Relaxed point defects in BeZnCd2Se4 (I-4)

Each is one defect in a periodic cell, named by the atoms that it adds and removes. Nearby atoms may have rearranged, and its site needn't be the most stable one. Unless it was free, the lattice is the bulk crystal's, which may come from another functional.

Zn in place of one Se atom (Be6Cd12Se23Zn7, charge -4), relaxed in r2SCAN:
48
Lattice="2.9094 -8.7283 -5.6324 2.9094 8.7283 -5.6324 8.7283 -2.9094 5.6324" pbc="T T T"
Zn 5.93 -3.022 -8.48
Cd 8.7 0.031 -8.387
Se 4.266 -4.168 -7.008
Se 7.457 -1.828 -7.03
Se 4.42 1.659 -6.912
Cd 5.78 -5.905 -5.665
Be 8.853 -2.992 -5.7
Be 3.088 2.902 -5.596
Cd 5.868 5.703 -5.573
Cd 6.274 0.009 -5.256
Cd 10.205 0.717 -4.725
Zn 7.858 1.865 -4.551
Se 7.524 -4.343 -4.464
Se 4.027 -1.562 -4.48
Se 4.069 -7.395 -4.313
Se 13.46 -4.35 -4.309
Se 4.287 4.123 -4.173
Se 9.842 -1.854 -4.128
Cd 5.894 -2.761 -3.076
Zn 8.845 -5.803 -3.01
Zn 2.776 -5.773 -2.9
Cd 11.83 -2.86 -2.856
Zn 8.157 0.239 -2.876
Zn 2.938 -0.133 -2.838
Cd 6.233 2.515 -2.798
Cd 11.575 2.851 -2.847
Se 7.244 -6.858 -1.6
Se 4.449 -4.426 -1.628
Se 10.35 -4.638 -1.453
Se 1.387 -1.307 -1.334
Se 7.147 -1.311 -1.251
Se 4.422 1.095 -1.304
Se 7.308 4.566 -1.326
Se 10.229 -10.428 -1.207
Se 10.396 1.09 -1.243
Be 5.867 -5.588 -0.373
Cd 8.861 2.849 -0.072
Be 11.53 -5.919 -0.042
Cd 8.918 -2.897 -0.023
Be 5.778 -0.108 0.025
Se 10.232 -7.297 1.168
Se 7.114 -4.343 1.212
Se 7.114 1.282 1.253
Se 4.602 -1.405 1.407
Se 10.533 -1.359 1.385
Zn 5.942 -2.92 2.857
Cd 8.681 -0.14 2.873
Be 8.736 -2.951 5.556

Zn in place of one Se atom (Be6Cd12Se23Zn7, charge +3, atomic moments summing to 0.5 μB), relaxed in r2SCAN:
48
Lattice="2.9094 -8.7283 -5.6324 2.9094 8.7283 -5.6324 8.7283 -2.9094 5.6324" pbc="T T T"
Zn 5.715 -2.892 -8.521
Se 4.298 -4.076 -6.957
Se 7.398 -1.68 -6.975
Se 4.288 1.77 -6.935
Cd 5.784 -5.844 -5.64
Be 8.715 -2.948 -5.619
Cd 5.679 -0.014 -5.62
Be 2.901 2.926 -5.588
Zn 8.428 0.247 -5.494
Se 4.054 -7.353 -4.336
Se 7.505 -4.285 -4.313
Se 13.288 -4.235 -4.32
Se 4.067 -1.541 -4.275
Se 9.914 -1.458 -4.315
Se 4.115 4.34 -4.321
Cd 5.793 -8.738 -3.03
Zn 8.846 -5.737 -2.919
Cd 5.786 -2.918 -2.865
Zn 2.92 -5.828 -2.838
Zn 2.85 0.009 -2.816
Cd 11.712 -2.941 -2.697
Cd 5.494 3.167 -2.502
Zn 8.958 -0.334 -2.398
Se 10.282 -10.456 -1.386
Se 7.132 -7.103 -1.291
Se 4.423 -4.609 -1.337
Se 10.226 -4.596 -1.3
Se 7.122 -1.268 -1.289
Se 1.338 -1.2 -1.337
Se 4.438 1.156 -1.332
Se 10.299 1.252 -1.291
Se 7.217 4.645 -1.295
Be 6.081 -5.464 -0.308
Cd 8.932 -8.725 0.004
Be 11.647 -5.807 -0.02
Cd 2.913 -2.854 -0.026
Be 5.82 0.019 0.019
Cd 8.706 -2.915 0.11
Cd 8.69 2.886 0.05
Se 10.483 -7.15 1.35
Se 4.638 -1.378 1.3
Se 10.438 -1.347 1.338
Se 6.973 -4.507 1.386
Se 7.02 1.332 1.363
Cd 8.77 -5.826 2.803
Zn 5.793 -2.883 2.8
Cd 8.77 0.014 2.843
Be 8.7 -2.917 5.596

Zn in place of one Se atom (Be6Cd12Se23Zn7, charge -3, atomic moments summing to 0.5 μB), loosely relaxed in r2SCAN:
48
Lattice="2.9094 -8.7283 -5.6324 2.9094 8.7283 -5.6324 8.7283 -2.9094 5.6324" pbc="T T T"
Zn 5.952 -3.028 -8.455
Cd 8.688 -0.016 -8.42
Se 4.262 -4.163 -7.008
Se 7.364 -1.735 -6.958
Se 4.28 1.727 -7.01
Cd 5.787 -5.889 -5.661
Be 8.781 -2.978 -5.741
Cd 5.851 5.698 -5.562
Be 3.046 2.911 -5.544
Cd 6.039 0.302 -5.442
Cd 10.456 0.704 -4.873
Se 4.095 -1.534 -4.459
Zn 8.013 1.635 -4.526
Se 7.527 -4.329 -4.449
Se 4.067 -7.388 -4.316
Se 13.453 -4.359 -4.294
Se 9.819 -1.783 -4.206
Se 4.318 4.085 -4.14
Zn 8.887 -5.789 -3.03
Cd 5.89 -2.802 -3.019
Zn 2.807 -5.765 -2.914
Cd 11.751 -2.893 -2.917
Cd 6.234 2.292 -2.866
Zn 2.943 -0.13 -2.833
Cd 11.606 2.905 -2.823
Zn 8.807 5.781 -2.763
Zn 8.535 0.293 -2.642
Se 7.262 -6.887 -1.678
Se 4.451 -4.488 -1.563
Se 10.332 -4.607 -1.431
Se 7.188 4.509 -1.419
Se 1.398 -1.286 -1.307
Se 7.186 -1.288 -1.277
Se 4.419 1.082 -1.284
Se 10.188 -10.451 -1.2
Se 10.402 1.195 -1.164
Be 5.902 -5.708 -0.39
Be 11.576 -5.866 -0.058
Cd 8.842 -2.918 0.016
Be 5.793 -0.116 0.025
Cd 8.776 2.939 -0.035
Se 10.266 -7.238 1.186
Se 7.051 -4.419 1.232
Se 7.126 1.27 1.256
Se 4.608 -1.423 1.393
Se 10.504 -1.378 1.393
Cd 8.666 -0.152 2.905
Be 8.713 -2.944 5.568

Be in place of one Se atom (Be7Cd12Se23Zn6, charge +2), relaxed in r2SCAN:
48
Lattice="2.9094 -8.7283 -5.6324 2.9094 8.7283 -5.6324 8.7283 -2.9094 5.6324" pbc="T T T"
Zn 5.706 -2.883 -8.507
Zn 5.787 2.875 -8.388
Se 4.295 -4.058 -6.937
Se 7.369 -1.561 -6.808
Se 4.41 1.702 -6.748
Be 8.719 -2.943 -5.652
Cd 5.795 -5.822 -5.626
Be 2.949 -2.863 -5.604
Be 8.645 -0.15 -5.56
Cd 6.148 0.399 -4.9
Se 4.034 -7.325 -4.328
Se 7.469 -4.248 -4.293
Se 13.261 -4.242 -4.325
Se 9.889 -1.539 -4.272
Se 4.151 -1.441 -4.34
Se 4.062 4.333 -4.332
Zn 9.009 -5.595 -3.074
Cd 5.715 -8.763 -2.995
Zn 8.311 0.069 -3.014
Zn 2.853 -0.028 -2.852
Cd 5.726 -2.86 -2.817
Cd 11.596 2.868 -2.781
Cd 5.641 2.958 -2.756
Zn 8.671 5.852 -2.81
Cd 11.833 -2.945 -2.537
Se 10.139 1.101 -1.502
Se 10.248 -10.428 -1.355
Se 1.308 -1.193 -1.351
Se 7.159 4.574 -1.368
Se 4.42 -4.596 -1.308
Se 10.212 -4.595 -1.268
Se 7.11 -1.196 -1.317
Se 4.395 1.18 -1.338
Se 6.898 -7.306 -1.019
Be 6.011 -5.502 -0.206
Be 11.569 0.008 -0.05
Cd 8.747 2.839 -0.082
Cd 2.874 -2.842 -0.009
Cd 8.691 -2.82 0.04
Be 5.772 0.013 -0.016
Be 11.599 5.825 -0.028
Cd 8.915 -8.747 0.13
Se 4.601 -1.351 1.321
Se 10.412 -1.319 1.344
Se 7.027 1.339 1.325
Se 10.497 -7.126 1.409
Se 7 -4.433 1.37
Cd 8.747 0.035 2.862

Be in place of one Se atom (Be7Cd12Se23Zn6, charge +4), relaxed in r2SCAN:
48
Lattice="2.9094 -8.7283 -5.6324 2.9094 8.7283 -5.6324 8.7283 -2.9094 5.6324" pbc="T T T"
Zn 5.57 -2.978 -8.663
Se 4.299 -4.026 -6.93
Se 7.456 -1.508 -6.85
Se 4.252 1.807 -6.942
Be 8.972 -0.273 -5.905
Cd 5.421 -0.184 -5.823
Cd 5.778 -5.834 -5.654
Be 2.879 2.944 -5.552
Be 8.69 -2.94 -5.527
Se 4.005 -7.301 -4.368
Se 7.464 -4.28 -4.276
Se 13.251 -4.184 -4.322
Se 9.885 -1.398 -4.276
Se 4.128 4.351 -4.314
Se 4.019 -1.562 -4.212
Cd 5.78 -8.644 -3.145
Zn 8.935 -5.665 -2.986
Zn 2.924 -5.809 -2.819
Cd 5.773 -2.905 -2.813
Zn 2.829 0.044 -2.789
Zn 8.666 5.878 -2.813
Cd 11.683 -2.939 -2.666
Cd 5.456 3.229 -2.424
Zn 8.962 -0.286 -2.321
Se 10.276 -10.442 -1.397
Se 4.415 -4.619 -1.305
Se 10.182 -4.573 -1.263
Se 1.326 -1.18 -1.322
Se 7.108 -1.236 -1.277
Se 4.433 1.173 -1.321
Se 10.303 1.296 -1.247
Se 7.182 4.712 -1.247
Se 7.006 -7.239 -1.131
Be 6.03 -5.491 -0.235
Cd 9.026 -8.714 0.04
Be 11.611 -5.79 0.01
Cd 2.905 -2.83 -0.037
Be 5.804 0.038 0.033
Cd 8.654 2.917 0.044
Cd 8.652 -2.883 0.152
Se 4.62 -1.359 1.304
Se 10.478 -7.116 1.397
Se 6.933 -4.493 1.42
Se 10.422 -1.333 1.353
Se 7.022 1.335 1.375
Cd 8.743 -5.791 2.82
Cd 8.78 0.042 2.868
Be 8.685 -2.898 5.583

Be in place of one Se atom (Be7Cd12Se23Zn6, charge -2), loosely relaxed in r2SCAN:
48
Lattice="2.9094 -8.7283 -5.6324 2.9094 8.7283 -5.6324 8.7283 -2.9094 5.6324" pbc="T T T"
Zn 5.899 -2.948 -8.461
Cd 8.67 -0.027 -8.415
Se 4.19 1.792 -7.066
Se 4.257 -4.116 -7
Se 7.249 -1.633 -6.914
Be 8.696 -2.865 -5.735
Cd 11.557 -0.011 -5.65
Cd 5.818 -5.792 -5.636
Cd 5.823 5.684 -5.573
Be 3.011 2.943 -5.536
Cd 5.887 0.48 -5.438
Be 7.9 1.423 -4.51
Se 7.529 -4.232 -4.352
Se 4.098 -1.498 -4.396
Se 4.095 -7.355 -4.321
Se 9.727 -1.38 -4.327
Se 13.328 -4.246 -4.246
Se 4.285 4.115 -4.109
Cd 6.158 2.068 -2.953
Zn 8.803 -5.788 -2.945
Cd 5.808 -2.81 -2.886
Cd 11.514 -2.763 -2.927
Zn 2.902 -5.767 -2.848
Zn 2.906 -0.101 -2.784
Cd 11.588 2.86 -2.831
Zn 8.69 5.687 -2.809
Zn 8.519 0.498 -2.562
Se 7.296 -7.012 -1.524
Se 4.516 -4.604 -1.415
Se 10.278 -4.557 -1.404
Se 7.064 4.502 -1.43
Se 10.232 -10.489 -1.334
Se 1.351 -1.29 -1.291
Se 7.203 -1.232 -1.268
Se 4.38 1.101 -1.223
Se 10.359 1.27 -1.129
Be 5.897 -5.957 -0.178
Be 11.623 -5.782 -0.051
Be 5.784 -0.105 0.046
Cd 8.705 3.012 -0.012
Be 11.619 5.785 0.004
Cd 8.739 -2.924 0.081
Se 10.402 -7.172 1.258
Se 7.012 -4.519 1.28
Se 7.063 1.323 1.284
Se 4.585 -1.434 1.39
Se 10.482 -1.383 1.384
Cd 8.715 -0.046 2.822

Be in place of one Se atom (Be7Cd12Se23Zn6, charge +3, atomic moments summing to 0.4 μB), relaxed in r2SCAN:
48
Lattice="2.9094 -8.7283 -5.6324 2.9094 8.7283 -5.6324 8.7283 -2.9094 5.6324" pbc="T T T"
Zn 5.662 -2.89 -8.549
Zn 5.807 2.911 -8.432
Se 4.293 -4.056 -6.948
Se 7.399 -1.645 -6.924
Se 4.342 1.752 -6.854
Cd 5.767 -5.85 -5.649
Be 8.686 -2.974 -5.632
Be 2.925 -2.873 -5.642
Be 8.567 -0.186 -5.65
Be 2.895 2.928 -5.604
Cd 5.911 0.162 -5.346
Se 4.021 -7.322 -4.337
Se 7.458 -4.276 -4.311
Se 13.258 -4.211 -4.326
Se 4.092 -1.482 -4.322
Se 9.867 -1.483 -4.318
Se 4.09 4.367 -4.327
Zn 9 -5.596 -3.068
Cd 5.751 -8.71 -3.047
Cd 5.739 -2.875 -2.861
Zn 2.846 -0.003 -2.839
Cd 11.781 -2.948 -2.589
Cd 5.5 3.15 -2.555
Zn 8.88 -0.294 -2.469
Se 10.248 -10.417 -1.364
Se 4.407 -4.571 -1.328
Se 10.193 -4.584 -1.273
Se 1.311 -1.17 -1.345
Se 7.09 -1.241 -1.289
Se 4.418 1.173 -1.345
Se 10.293 1.232 -1.335
Se 7.199 4.628 -1.304
Se 6.836 -7.307 -1.003
Be 5.982 -5.48 -0.222
Cd 2.888 -2.815 -0.029
Be 5.788 0.041 0.011
Cd 8.71 2.876 0.005
Cd 8.917 -8.695 0.053
Cd 8.671 -2.867 0.115
Se 4.612 -1.342 1.308
Se 10.423 -1.328 1.343
Se 10.489 -7.124 1.372
Se 6.949 -4.458 1.395
Se 7.027 1.333 1.353
Cd 8.743 -5.8 2.793
Zn 5.763 -2.844 2.819
Cd 8.767 0.024 2.866
Be 8.68 -2.888 5.596

Be in place of one Se atom (Be7Cd12Se23Zn6, charge -1, atomic moments summing to 0.5 μB), loosely relaxed in r2SCAN:
48
Lattice="2.9094 -8.7283 -5.6324 2.9094 8.7283 -5.6324 8.7283 -2.9094 5.6324" pbc="T T T"
Zn 5.893 -2.992 -8.496
Cd 8.652 -0.043 -8.476
Se 4.267 -4.116 -7.006
Se 7.265 -1.679 -6.978
Se 4.212 1.768 -7.047
Cd 5.853 -5.805 -5.684
Be 2.938 -2.846 -5.688
Be 8.668 -2.835 -5.701
Cd 11.591 0.005 -5.666
Cd 6.049 0.453 -5.591
Cd 5.767 5.695 -5.582
Be 3.001 2.904 -5.526
Be 7.985 1.265 -4.454
Se 4.099 -7.34 -4.356
Se 4.158 -1.443 -4.425
Se 7.524 -4.232 -4.339
Se 9.674 -1.267 -4.317
Se 13.331 -4.233 -4.231
Se 4.312 4.06 -4.113
Zn 2.875 -5.783 -2.882
Zn 8.765 -5.783 -2.9
Cd 5.792 -2.814 -2.908
Cd 11.497 -2.738 -2.914
Cd 6.337 2.253 -2.86
Zn 2.921 -0.092 -2.809
Cd 11.592 2.845 -2.818
Zn 8.665 5.728 -2.808
Zn 8.478 0.394 -2.432
Se 7.216 -7.028 -1.488
Se 4.46 -4.598 -1.427
Se 10.276 -4.557 -1.403
Se 7.102 4.55 -1.355
Se 10.223 -10.484 -1.341
Se 1.345 -1.275 -1.317
Se 4.454 1.129 -1.312
Se 7.166 -1.28 -1.218
Se 10.354 1.254 -1.118
Be 5.826 -5.879 -0.219
Be 5.761 -0.086 0.047
Be 11.615 5.788 -0.008
Cd 8.724 -2.984 0.096
Cd 8.715 2.992 0.054
Se 10.414 -7.142 1.249
Se 6.94 -4.569 1.313
Se 7.023 1.33 1.318
Se 4.559 -1.436 1.357
Se 10.445 -1.404 1.378
Cd 8.71 -0.036 2.826

Be in place of one Se atom (Be7Cd12Se23Zn6, charge -3, atomic moments summing to 0.5 μB), loosely relaxed in r2SCAN:
48
Lattice="2.9094 -8.7283 -5.6324 2.9094 8.7283 -5.6324 8.7283 -2.9094 5.6324" pbc="T T T"
Zn 5.902 -2.95 -8.461
Cd 8.659 -0.025 -8.38
Se 4.258 -4.117 -6.981
Se 4.219 1.745 -7.029
Se 7.285 -1.692 -6.919
Be 8.754 -2.891 -5.71
Cd 5.826 -5.813 -5.633
Cd 11.507 -0.028 -5.624
Be 3.008 2.951 -5.566
Cd 5.822 5.7 -5.581
Cd 6.002 0.442 -5.374
Be 7.851 1.564 -4.466
Se 4.078 -1.498 -4.409
Se 4.086 -7.359 -4.31
Se 13.358 -4.283 -4.279
Se 7.532 -4.249 -4.342
Se 9.827 -1.525 -4.292
Se 4.235 4.162 -4.156
Cd 6.167 2.27 -2.989
Zn 8.782 -5.807 -2.911
Cd 5.817 -2.776 -2.916
Cd 11.595 -2.838 -2.9
Zn 2.862 -5.787 -2.83
Zn 2.92 -0.094 -2.79
Cd 11.553 2.836 -2.817
Zn 8.701 5.712 -2.81
Zn 8.45 0.423 -2.725
Se 7.251 -6.99 -1.474
Se 4.495 -4.558 -1.462
Se 10.269 -4.577 -1.382
Se 7.106 4.536 -1.395
Se 10.241 -10.468 -1.329
Se 1.345 -1.283 -1.313
Se 7.195 -1.237 -1.265
Se 4.397 1.123 -1.251
Se 10.323 1.194 -1.186
Be 5.811 -5.871 -0.163
Cd 8.727 2.96 -0.056
Be 11.6 -5.798 -0.032
Be 5.78 -0.093 0.028
Be 11.628 5.787 -0.004
Cd 8.743 -2.912 0.111
Se 10.377 -7.19 1.266
Se 7.01 -4.502 1.287
Se 7.057 1.326 1.29
Se 4.578 -1.412 1.389
Se 10.499 -1.365 1.386
Cd 8.725 -0.035 2.817

One interstitial Be atom (Be13Cd24Se48Zn12, charge +2), loosely relaxed in r2SCAN:
97
Lattice="-8.7283 -8.7283 -5.6324 8.7283 -8.7283 -5.6324 5.8189 -5.8189 11.2648" pbc="T T T"
Be 0.02 -17.444 -11.232
Se 1.224 -16.074 -9.897
Zn -0.004 -14.546 -8.412
Se -1.537 -15.75 -6.945
Se 1.563 -13.364 -6.942
Be 2.879 -14.574 -5.63
Cd -0.015 -11.665 -5.633
Cd 5.837 -11.403 -5.639
Be 2.903 -8.72 -5.623
Se 4.284 -13.265 -4.371
Se 1.726 -15.929 -4.293
Se -1.702 -13.211 -4.296
Se 1.755 -10.159 -4.317
Se -4.077 -10.116 -4.296
Se -1.665 -7.402 -4.323
Se 4.092 -7.361 -4.286
Se 4.083 -19.061 -4.25
Se 7.566 -10.054 -4.233
Zn -2.898 -5.83 -2.984
Cd -5.856 -8.837 -2.882
Zn 2.876 -17.485 -2.801
Cd 0.001 -14.575 -2.81
Zn -2.901 -11.692 -2.82
Zn 8.746 -11.656 -2.8
Zn 2.938 -11.611 -2.761
Cd 0.06 -8.758 -2.843
Cd 5.808 -8.687 -2.796
Zn 2.902 -5.818 -2.789
Cd 5.818 -14.564 -2.523
Se -1.306 -10.501 -1.386
Se 1.348 -18.675 -1.308
Se 4.396 -16.308 -1.27
Se -4.457 -12.851 -1.329
Se 1.409 -12.879 -1.345
Se 7.23 -12.814 -1.262
Se 4.484 -10.437 -1.319
Se 10.273 -10.44 -1.304
Se -4.341 -7.013 -1.281
Se 1.35 -7.032 -1.321
Se -1.462 -4.629 -1.292
Se 4.457 -4.636 -1.323
Be 5.803 -17.479 0.043
Be 0.024 -11.681 -0.01
Be 5.824 -11.629 0.045
Cd -2.905 -8.987 -0.005
Cd 2.925 -8.724 0.003
Cd 8.712 -8.73 0.023
Be -2.877 -5.839 0.05
Be 0.032 -5.816 -0.005
Be 5.819 -5.832 0.008
Cd 2.929 -2.937 0.006
Cd 2.886 -14.566 0.072
Cd 8.738 -14.572 0.063
Se -1.182 -13.032 1.326
Se 4.614 -13.005 1.345
Se 10.435 -13.002 1.343
Se 1.189 -10.268 1.312
Se 4.626 -7.197 1.336
Se -1.377 -7.107 1.252
Se 1.19 -4.464 1.336
Se 4.624 -18.852 1.357
Se 1.182 -16.123 1.366
Se 6.999 -16.102 1.351
Se 7.014 -10.266 1.365
Cd 2.912 -17.482 2.824
Cd 8.702 -17.478 2.82
Zn 0.005 -14.568 2.832
Zn 5.806 -14.544 2.838
Zn 11.65 -14.514 2.817
Cd -2.9 -11.709 2.823
Cd 2.901 -11.641 2.815
Cd 8.72 -11.647 2.832
Zn 5.814 -8.721 2.84
Cd 2.925 -5.821 2.798
Zn 0.065 -8.879 2.936
Se -1.537 -15.754 4.345
Se 4.277 -15.771 4.302
Se 10.056 -15.71 4.253
Se 1.549 -13.36 4.297
Se 7.355 -13.355 4.312
Se 13.184 -13.364 4.337
Se -1.587 -9.959 4.311
Se 4.256 -9.926 4.295
Se 1.53 -7.509 4.287
Se 7.366 -7.537 4.317
Be 2.919 -14.564 5.616
Cd -0.002 -11.66 5.612
Cd 5.813 -11.628 5.601
Cd 11.631 -11.645 5.65
Be 2.899 -8.732 5.614
Cd 5.819 -5.827 5.624
Be 2.906 -2.939 5.636
Be 8.714 -8.741 5.654
Se 1.676 -10.083 6.937
Se 7.5 -10.114 6.99
Se 4.076 -7.353 6.959
Cd 5.867 -8.612 8.374

Se in place of one Zn atom (Be12Cd24Se49Zn11, charge +2), relaxed in r2SCAN:
96
Lattice="-8.7283 -8.7283 -5.6324 8.7283 -8.7283 -5.6324 5.8189 -5.8189 11.2648" pbc="T T T"
Se 1.298 -16.138 -10.025
Se 0.004 -14.548 -8.447
Se -1.597 -15.852 -6.864
Se 1.604 -13.259 -6.872
Be 2.956 -14.631 -5.58
Be -2.949 -14.476 -5.587
Cd 5.821 -11.661 -5.649
Cd -0.083 -11.539 -5.539
Se 4.112 -19.002 -4.31
Se 1.712 -15.924 -4.27
Se -1.706 -13.18 -4.274
Se 4.09 -13.187 -4.308
Se -4.098 -10.108 -4.318
Se 1.717 -10.09 -4.287
Se 7.532 -10.104 -4.3
Se -1.703 -7.366 -4.305
Se 4.079 -7.368 -4.283
Cd 5.756 -8.806 -2.876
Zn 2.935 -17.487 -2.807
Cd -0.001 -14.551 -2.779
Cd 5.831 -14.554 -2.823
Zn 8.728 -11.665 -2.823
Zn -2.917 -11.628 -2.788
Zn 2.899 -11.644 -2.802
Cd -5.736 -8.789 -2.755
Cd -0.002 -8.714 -2.805
Zn -2.879 -5.833 -2.813
Zn 2.883 -5.807 -2.805
Se 1.35 -18.647 -1.341
Se 4.45 -16.265 -1.318
Se -4.448 -12.849 -1.334
Se 1.366 -12.834 -1.329
Se 7.177 -12.84 -1.341
Se 10.28 -10.464 -1.35
Se -1.353 -10.435 -1.338
Se 4.438 -10.448 -1.319
Se -4.438 -7.02 -1.329
Se 1.365 -7.014 -1.326
Se -1.359 -4.618 -1.332
Se 4.451 -4.618 -1.337
Be 5.893 -17.412 -0.053
Cd -2.902 -14.548 0
Cd 2.909 -14.531 0.003
Cd 8.746 -14.539 -0.031
Be 0.002 -11.634 -0.001
Be 5.82 -11.647 -0.006
Cd -2.884 -8.748 0.012
Cd 2.89 -8.725 0.001
Be -0.002 -5.82 0
Cd 2.892 -2.91 0.01
Cd 8.808 -8.84 0.103
Se 4.523 -18.76 1.218
Se 1.186 -16.071 1.323
Se 7.023 -16.08 1.328
Se -1.196 -13.001 1.325
Se 4.626 -13.005 1.327
Se 10.428 -12.994 1.324
Se 1.202 -10.275 1.331
Se 6.997 -10.28 1.347
Se -1.202 -7.182 1.329
Se 4.637 -7.187 1.31
Se 1.205 -4.46 1.327
Cd 8.793 -17.379 2.748
Zn -0.012 -14.527 2.812
Zn 5.832 -14.52 2.809
Zn 11.626 -14.548 2.782
Cd 8.717 -11.654 2.816
Cd -2.901 -11.639 2.784
Cd 2.926 -11.627 2.799
Zn 0.032 -8.704 2.793
Zn 5.808 -8.722 2.832
Cd 2.916 -5.812 2.812
Cd 2.838 -17.394 2.864
Se -1.545 -15.723 4.317
Se 4.272 -15.719 4.282
Se 10.112 -15.737 4.314
Se 1.553 -13.35 4.285
Se 7.36 -13.345 4.308
Se 13.176 -13.341 4.273
Se -1.534 -9.923 4.268
Se 4.275 -9.929 4.302
Se 1.559 -7.526 4.295
Se 7.357 -7.536 4.302
Cd 11.533 -11.72 5.538
Cd 0.108 -11.544 5.529
Be 8.715 -14.552 5.627
Be 14.465 -14.587 5.582
Be 2.909 -14.533 5.635
Cd 5.817 -11.628 5.635
Be 2.93 -8.714 5.628
Be 8.718 -8.726 5.637
Be 2.923 -2.925 5.63
Se 1.745 -10.087 6.98
Se 7.53 -10.085 6.971
Se 4.121 -7.354 6.965
Cd 5.813 -8.727 8.443

Se in place of one Cd atom (Be12Cd23Se49Zn12, charge +2), relaxed in r2SCAN:
96
Lattice="-8.7283 -8.7283 -5.6324 8.7283 -8.7283 -5.6324 5.8189 -5.8189 11.2648" pbc="T T T"
Se 1.2 -16.095 -9.951
Zn 0.057 -14.52 -8.49
Se 1.538 -13.322 -6.987
Se -1.545 -15.76 -6.945
Be 2.925 -14.523 -5.745
Cd -5.791 -11.652 -5.66
Se 0.015 -17.453 -5.63
Cd 5.787 -11.674 -5.645
Cd -0.004 -11.61 -5.64
Be 2.918 -8.729 -5.629
Be 2.937 -20.377 -5.527
Se 4.135 -18.991 -4.273
Se 1.686 -15.924 -4.317
Se -1.699 -13.165 -4.278
Se 4.054 -13.246 -4.297
Se -4.103 -10.105 -4.311
Se 1.708 -10.086 -4.303
Se 7.515 -10.106 -4.324
Se -1.703 -7.363 -4.298
Se 4.114 -7.353 -4.295
Zn 8.678 -11.655 -2.861
Cd 5.789 -8.78 -2.869
Cd -5.773 -8.672 -2.879
Zn 2.945 -17.522 -2.751
Cd 5.819 -14.571 -2.839
Cd -0.044 -14.512 -2.752
Zn -2.916 -11.62 -2.794
Zn 2.883 -11.644 -2.845
Cd 0.003 -8.719 -2.811
Zn -2.888 -5.805 -2.835
Zn 2.905 -5.819 -2.801
Se 7.196 -12.859 -1.359
Se 4.436 -10.441 -1.359
Se 1.358 -18.658 -1.309
Se 4.445 -16.237 -1.319
Se -4.504 -12.787 -1.331
Se 1.385 -12.841 -1.322
Se -1.357 -10.437 -1.334
Se 10.286 -10.419 -1.319
Se -4.43 -7.024 -1.345
Se 1.368 -7.011 -1.321
Se 4.516 -4.667 -1.34
Se -1.367 -4.621 -1.324
Be 5.809 -11.662 -0.113
Be 5.82 -17.467 0.002
Be 0.006 -17.445 0.031
Cd 8.731 -14.574 -0.002
Cd 2.936 -14.516 0.036
Be -0.002 -11.638 0.001
Cd -2.88 -8.728 0.003
Cd 2.888 -8.738 -0.001
Be 0.004 -5.809 0.007
Be 5.796 -5.801 0.103
Se 4.608 -18.832 1.339
Se 1.214 -16.071 1.342
Se 7.01 -16.091 1.327
Se -1.204 -13.003 1.323
Se 10.439 -13.027 1.344
Se 4.686 -12.937 1.342
Se 1.194 -10.278 1.335
Se 7.043 -10.261 1.311
Se -1.182 -7.183 1.333
Se 1.227 -4.436 1.336
Se 4.598 -7.189 1.35
Cd 2.914 -17.442 2.815
Cd 8.747 -17.441 2.783
Zn 11.653 -14.58 2.829
Zn -0.005 -14.537 2.82
Zn 5.836 -14.543 2.813
Cd -2.883 -11.651 2.837
Cd 2.904 -11.635 2.815
Zn 0.001 -8.731 2.822
Cd 2.892 -5.82 2.842
Cd 8.784 -11.677 2.859
Zn 5.789 -8.663 2.868
Se -1.531 -15.757 4.298
Se 10.093 -15.758 4.309
Se 4.276 -15.727 4.287
Se 13.188 -13.361 4.291
Se 1.549 -13.342 4.293
Se 7.367 -13.343 4.305
Se -1.542 -9.923 4.305
Se 4.296 -9.947 4.296
Se 1.548 -7.542 4.304
Se 7.357 -7.514 4.33
Be 2.915 -14.533 5.627
Cd 11.652 -11.658 5.625
Cd 0.014 -11.626 5.618
Be 2.924 -8.732 5.626
Cd 5.834 -11.636 5.659
Cd 5.788 -5.793 5.656
Se 1.722 -10.092 6.955
Se 7.541 -10.084 6.986
Se 4.113 -7.369 6.963
Cd 5.814 -8.727 8.458
Be 5.824 -5.831 11.248
